Relaxed structures from a DFT study of BH2 adsorbed on Ir(111) precovered with 7.8 F per nm²

They can include metastable forms and reference structures, such as a clean host or a free molecule. Learned potentials proposed many of the starting structures, and made any amorphous part.

A slab (BF8H2Ir96), relaxed in rev-vdW-DF2 with the first 64 atoms held:
107
Lattice="10.9144 0 0 -5.4572 9.4522 0 0 0 27.5" pbc="T T F"
Ir 1.364 0.788 6
Ir 4.093 0.788 6
Ir 6.822 0.788 6
Ir 9.55 0.788 6
Ir 0 3.151 6
Ir 2.729 3.151 6
Ir 5.457 3.151 6
Ir 8.186 3.151 6
Ir -1.364 5.514 6
Ir 1.364 5.514 6
Ir 4.093 5.514 6
Ir 6.822 5.514 6
Ir -2.729 7.877 6
Ir 0 7.877 6
Ir 2.729 7.877 6
Ir 5.457 7.877 6
Ir 0 0 8.228
Ir 2.729 0 8.228
Ir 5.457 0 8.228
Ir 8.186 0 8.228
Ir -1.364 2.363 8.228
Ir 1.364 2.363 8.228
Ir 4.093 2.363 8.228
Ir 6.822 2.363 8.228
Ir -2.729 4.726 8.228
Ir 0 4.726 8.228
Ir 2.729 4.726 8.228
Ir 5.457 4.726 8.228
Ir -4.093 7.089 8.228
Ir -1.364 7.089 8.228
Ir 1.364 7.089 8.228
Ir 4.093 7.089 8.228
Ir 0 1.575 10.456
Ir 2.729 1.575 10.456
Ir 5.457 1.575 10.456
Ir 8.186 1.575 10.456
Ir -1.364 3.938 10.456
Ir 1.364 3.938 10.456
Ir 4.093 3.938 10.456
Ir 6.822 3.938 10.456
Ir -2.729 6.301 10.456
Ir 0 6.301 10.456
Ir 2.729 6.301 10.456
Ir 5.457 6.301 10.456
Ir -4.093 8.665 10.456
Ir -1.364 8.665 10.456
Ir 1.364 8.665 10.456
Ir 4.093 8.665 10.456
Ir 1.364 0.788 12.684
Ir 4.093 0.788 12.684
Ir 6.822 0.788 12.684
Ir 9.55 0.788 12.684
Ir 0 3.151 12.684
Ir 2.729 3.151 12.684
Ir 5.457 3.151 12.684
Ir 8.186 3.151 12.684
Ir -1.364 5.514 12.684
Ir 1.364 5.514 12.684
Ir 4.093 5.514 12.684
Ir 6.822 5.514 12.684
Ir -2.729 7.877 12.684
Ir 0 7.877 12.684
Ir 2.729 7.877 12.684
Ir 5.457 7.877 12.684
Ir 5.437 0.004 14.924
Ir -1.344 2.37 14.862
Ir 1.389 2.363 14.915
Ir 6.806 2.36 14.893
Ir 0 4.723 14.855
Ir 5.449 4.732 14.943
Ir -2.72 4.75 14.902
Ir -1.372 7.097 14.937
Ir 1.371 7.063 14.924
Ir 4.099 7.07 14.931
Ir -5.432 9.441 14.898
Ir 2.729 9.451 14.868
Ir 4.096 2.365 14.963
Ir 2.736 4.724 14.956
Ir -4.093 7.089 14.96
Ir -2.725 9.45 14.966
Ir -0.041 1.569 17.048
Ir 8.221 1.579 17.05
Ir 6.879 3.906 17.046
Ir 1.412 8.679 17.047
Ir 4.058 8.714 17.047
Ir 2.709 1.579 17.117
Ir 5.514 1.571 17.107
Ir -1.396 3.886 17.139
Ir 1.394 3.902 17.121
Ir 4.118 3.935 17.122
Ir -2.73 6.277 17.112
Ir 0.014 6.343 17.111
Ir 2.735 6.339 17.121
Ir 5.461 6.299 17.109
Ir -4.131 8.685 17.107
Ir -1.333 8.659 17.106
B -0.002 4.714 18.425
H 1.088 4.066 18.898
H -0.062 5.962 18.904
F 2.662 1.603 19.029
F 5.607 1.572 19.029
F 4.138 3.94 19.03
F -2.714 6.246 19.034
F 5.455 6.309 19.016
F -1.294 8.639 19.019
F -4.202 8.723 19.018
F 2.681 6.372 19.052

A slab (BF8H2Ir96), relaxed in rev-vdW-DF2 with the first 64 atoms held:
107
Lattice="10.9144 0 0 -5.4572 9.4522 0 0 0 27.5" pbc="T T F"
Ir 1.364 0.788 6
Ir 4.093 0.788 6
Ir 6.822 0.788 6
Ir 9.55 0.788 6
Ir 0 3.151 6
Ir 2.729 3.151 6
Ir 5.457 3.151 6
Ir 8.186 3.151 6
Ir -1.364 5.514 6
Ir 1.364 5.514 6
Ir 4.093 5.514 6
Ir 6.822 5.514 6
Ir -2.729 7.877 6
Ir 0 7.877 6
Ir 2.729 7.877 6
Ir 5.457 7.877 6
Ir 0 0 8.228
Ir 2.729 0 8.228
Ir 5.457 0 8.228
Ir 8.186 0 8.228
Ir -1.364 2.363 8.228
Ir 1.364 2.363 8.228
Ir 4.093 2.363 8.228
Ir 6.822 2.363 8.228
Ir -2.729 4.726 8.228
Ir 0 4.726 8.228
Ir 2.729 4.726 8.228
Ir 5.457 4.726 8.228
Ir -4.093 7.089 8.228
Ir -1.364 7.089 8.228
Ir 1.364 7.089 8.228
Ir 4.093 7.089 8.228
Ir 0 1.575 10.456
Ir 2.729 1.575 10.456
Ir 5.457 1.575 10.456
Ir 8.186 1.575 10.456
Ir -1.364 3.938 10.456
Ir 1.364 3.938 10.456
Ir 4.093 3.938 10.456
Ir 6.822 3.938 10.456
Ir -2.729 6.301 10.456
Ir 0 6.301 10.456
Ir 2.729 6.301 10.456
Ir 5.457 6.301 10.456
Ir -4.093 8.665 10.456
Ir -1.364 8.665 10.456
Ir 1.364 8.665 10.456
Ir 4.093 8.665 10.456
Ir 1.364 0.788 12.684
Ir 4.093 0.788 12.684
Ir 6.822 0.788 12.684
Ir 9.55 0.788 12.684
Ir 0 3.151 12.684
Ir 2.729 3.151 12.684
Ir 5.457 3.151 12.684
Ir 8.186 3.151 12.684
Ir -1.364 5.514 12.684
Ir 1.364 5.514 12.684
Ir 4.093 5.514 12.684
Ir 6.822 5.514 12.684
Ir -2.729 7.877 12.684
Ir 0 7.877 12.684
Ir 2.729 7.877 12.684
Ir 5.457 7.877 12.684
Ir 2.749 0.008 14.931
Ir 5.447 0.009 14.926
Ir 8.18 0.004 14.864
Ir -1.35 2.375 14.863
Ir 1.389 2.365 14.912
Ir 6.812 2.378 14.932
Ir -2.728 4.734 14.937
Ir -0.003 4.723 14.851
Ir -1.375 7.093 14.932
Ir 1.371 7.064 14.923
Ir 4.097 7.065 14.929
Ir 6.82 7.067 14.93
Ir -5.446 9.45 14.864
Ir 4.099 2.369 14.97
Ir 2.742 4.723 14.959
Ir 5.463 4.721 14.98
Ir 8.245 1.557 17.05
Ir -4.138 8.695 17.045
Ir 1.418 8.679 17.045
Ir 4.093 8.71 17.048
Ir -0.02 1.54 17.053
Ir 2.695 1.557 17.123
Ir 5.503 1.552 17.109
Ir -1.365 3.884 17.124
Ir 1.397 3.898 17.121
Ir 4.094 3.935 17.128
Ir 6.872 3.913 17.12
Ir -2.736 6.315 17.104
Ir 0.011 6.347 17.106
Ir 2.734 6.342 17.12
Ir 5.457 6.342 17.117
Ir -1.352 8.659 17.101
B 0.006 4.722 18.422
H 1.1 4.072 18.893
H -0.059 5.97 18.9
F 2.614 1.536 19.045
F 5.556 1.513 19.02
F 4.09 3.94 19.029
F 6.893 3.9 19.031
F -2.717 6.331 19.021
F 5.465 6.406 19.027
F -1.322 8.638 19.019
F 2.675 6.38 19.05

A slab (BF8H2Ir96), relaxed in rev-vdW-DF2 with the first 64 atoms held:
107
Lattice="10.9144 0 0 -5.4572 9.4522 0 0 0 27.5" pbc="T T F"
Ir 1.364 0.788 6
Ir 4.093 0.788 6
Ir 6.822 0.788 6
Ir 9.55 0.788 6
Ir 0 3.151 6
Ir 2.729 3.151 6
Ir 5.457 3.151 6
Ir 8.186 3.151 6
Ir -1.364 5.514 6
Ir 1.364 5.514 6
Ir 4.093 5.514 6
Ir 6.822 5.514 6
Ir -2.729 7.877 6
Ir 0 7.877 6
Ir 2.729 7.877 6
Ir 5.457 7.877 6
Ir 0 0 8.228
Ir 2.729 0 8.228
Ir 5.457 0 8.228
Ir 8.186 0 8.228
Ir -1.364 2.363 8.228
Ir 1.364 2.363 8.228
Ir 4.093 2.363 8.228
Ir 6.822 2.363 8.228
Ir -2.729 4.726 8.228
Ir 0 4.726 8.228
Ir 2.729 4.726 8.228
Ir 5.457 4.726 8.228
Ir -4.093 7.089 8.228
Ir -1.364 7.089 8.228
Ir 1.364 7.089 8.228
Ir 4.093 7.089 8.228
Ir 0 1.575 10.456
Ir 2.729 1.575 10.456
Ir 5.457 1.575 10.456
Ir 8.186 1.575 10.456
Ir -1.364 3.938 10.456
Ir 1.364 3.938 10.456
Ir 4.093 3.938 10.456
Ir 6.822 3.938 10.456
Ir -2.729 6.301 10.456
Ir 0 6.301 10.456
Ir 2.729 6.301 10.456
Ir 5.457 6.301 10.456
Ir -4.093 8.665 10.456
Ir -1.364 8.665 10.456
Ir 1.364 8.665 10.456
Ir 4.093 8.665 10.456
Ir 1.364 0.788 12.684
Ir 4.093 0.788 12.684
Ir 6.822 0.788 12.684
Ir 9.55 0.788 12.684
Ir 0 3.151 12.684
Ir 2.729 3.151 12.684
Ir 5.457 3.151 12.684
Ir 8.186 3.151 12.684
Ir -1.364 5.514 12.684
Ir 1.364 5.514 12.684
Ir 4.093 5.514 12.684
Ir 6.822 5.514 12.684
Ir -2.729 7.877 12.684
Ir 0 7.877 12.684
Ir 2.729 7.877 12.684
Ir 5.457 7.877 12.684
Ir -0.008 4.723 14.849
Ir 5.437 0.013 14.927
Ir 8.182 0.005 14.866
Ir -1.348 2.37 14.862
Ir 1.385 2.36 14.915
Ir 6.806 2.379 14.928
Ir -2.733 4.741 14.937
Ir 2.737 4.708 14.928
Ir -1.381 7.093 14.939
Ir 1.349 7.071 14.892
Ir 4.11 7.073 14.9
Ir -5.431 9.444 14.901
Ir 4.097 2.365 14.968
Ir 5.465 4.726 14.972
Ir 6.821 7.088 14.963
Ir -2.725 9.45 14.969
Ir -0.038 1.569 17.048
Ir 8.235 1.558 17.05
Ir 2.724 6.349 17.05
Ir 1.421 8.66 17.049
Ir 4.053 8.695 17.049
Ir 2.707 1.583 17.119
Ir 5.499 1.557 17.105
Ir -1.37 3.888 17.127
Ir 1.401 3.92 17.126
Ir 6.864 3.916 17.115
Ir 4.08 3.958 17.122
Ir -2.728 6.297 17.11
Ir 0.037 6.347 17.123
Ir 5.422 6.329 17.109
Ir -4.13 8.688 17.11
Ir -1.33 8.656 17.108
B -0.005 4.713 18.435
H 1.08 4.056 18.904
H -0.088 5.96 18.913
F 5.553 1.524 19.016
F 2.655 1.605 19.031
F 6.869 3.907 19.027
F 4.038 3.994 19.033
F -2.706 6.297 19.021
F 5.347 6.37 19.02
F -1.292 8.634 19.021
F -4.196 8.728 19.022

A slab (BF8H2Ir96), relaxed in rev-vdW-DF2 with the first 64 atoms held:
107
Lattice="10.9144 0 0 -5.4572 9.4522 0 0 0 27.5" pbc="T T F"
Ir 1.364 0.788 6
Ir 4.093 0.788 6
Ir 6.822 0.788 6
Ir 9.55 0.788 6
Ir 0 3.151 6
Ir 2.729 3.151 6
Ir 5.457 3.151 6
Ir 8.186 3.151 6
Ir -1.364 5.514 6
Ir 1.364 5.514 6
Ir 4.093 5.514 6
Ir 6.822 5.514 6
Ir -2.729 7.877 6
Ir 0 7.877 6
Ir 2.729 7.877 6
Ir 5.457 7.877 6
Ir 0 0 8.228
Ir 2.729 0 8.228
Ir 5.457 0 8.228
Ir 8.186 0 8.228
Ir -1.364 2.363 8.228
Ir 1.364 2.363 8.228
Ir 4.093 2.363 8.228
Ir 6.822 2.363 8.228
Ir -2.729 4.726 8.228
Ir 0 4.726 8.228
Ir 2.729 4.726 8.228
Ir 5.457 4.726 8.228
Ir -4.093 7.089 8.228
Ir -1.364 7.089 8.228
Ir 1.364 7.089 8.228
Ir 4.093 7.089 8.228
Ir 0 1.575 10.456
Ir 2.729 1.575 10.456
Ir 5.457 1.575 10.456
Ir 8.186 1.575 10.456
Ir -1.364 3.938 10.456
Ir 1.364 3.938 10.456
Ir 4.093 3.938 10.456
Ir 6.822 3.938 10.456
Ir -2.729 6.301 10.456
Ir 0 6.301 10.456
Ir 2.729 6.301 10.456
Ir 5.457 6.301 10.456
Ir -4.093 8.665 10.456
Ir -1.364 8.665 10.456
Ir 1.364 8.665 10.456
Ir 4.093 8.665 10.456
Ir 1.364 0.788 12.684
Ir 4.093 0.788 12.684
Ir 6.822 0.788 12.684
Ir 9.55 0.788 12.684
Ir 0 3.151 12.684
Ir 2.729 3.151 12.684
Ir 5.457 3.151 12.684
Ir 8.186 3.151 12.684
Ir -1.364 5.514 12.684
Ir 1.364 5.514 12.684
Ir 4.093 5.514 12.684
Ir 6.822 5.514 12.684
Ir -2.729 7.877 12.684
Ir 0 7.877 12.684
Ir 2.729 7.877 12.684
Ir 5.457 7.877 12.684
Ir 0.012 0.008 14.893
Ir 2.75 0.009 14.934
Ir 5.446 0.002 14.924
Ir 8.184 0 14.866
Ir -1.328 2.366 14.897
Ir 1.376 2.352 14.942
Ir 6.811 2.361 14.894
Ir -2.716 4.744 14.896
Ir 0.004 4.72 14.857
Ir 5.447 4.728 14.941
Ir -1.37 7.097 14.932
Ir 1.372 7.064 14.925
Ir 4.097 7.069 14.924
Ir 6.82 7.072 14.928
Ir 4.096 2.369 14.964
Ir 2.737 4.72 14.957
Ir 8.207 1.573 17.048
Ir 6.879 3.909 17.048
Ir -4.118 8.664 17.046
Ir 1.416 8.677 17.049
Ir 4.08 8.692 17.041
Ir -0.02 1.538 17.124
Ir 2.723 1.56 17.12
Ir 5.517 1.568 17.109
Ir -1.407 3.904 17.121
Ir 1.405 3.91 17.117
Ir 4.121 3.938 17.123
Ir -2.742 6.294 17.108
Ir 0.012 6.344 17.108
Ir 2.738 6.338 17.125
Ir 5.469 6.316 17.11
Ir -1.347 8.655 17.103
B -0.003 4.711 18.412
H 1.069 4.042 18.893
H -0.064 5.961 18.896
F 2.712 1.538 19.03
F 5.609 1.569 19.031
F 4.146 3.946 19.031
F -2.728 6.277 19.037
F 5.475 6.385 19.027
F -1.312 8.632 19.021
F -0.053 1.5 19.065
F 2.683 6.37 19.055
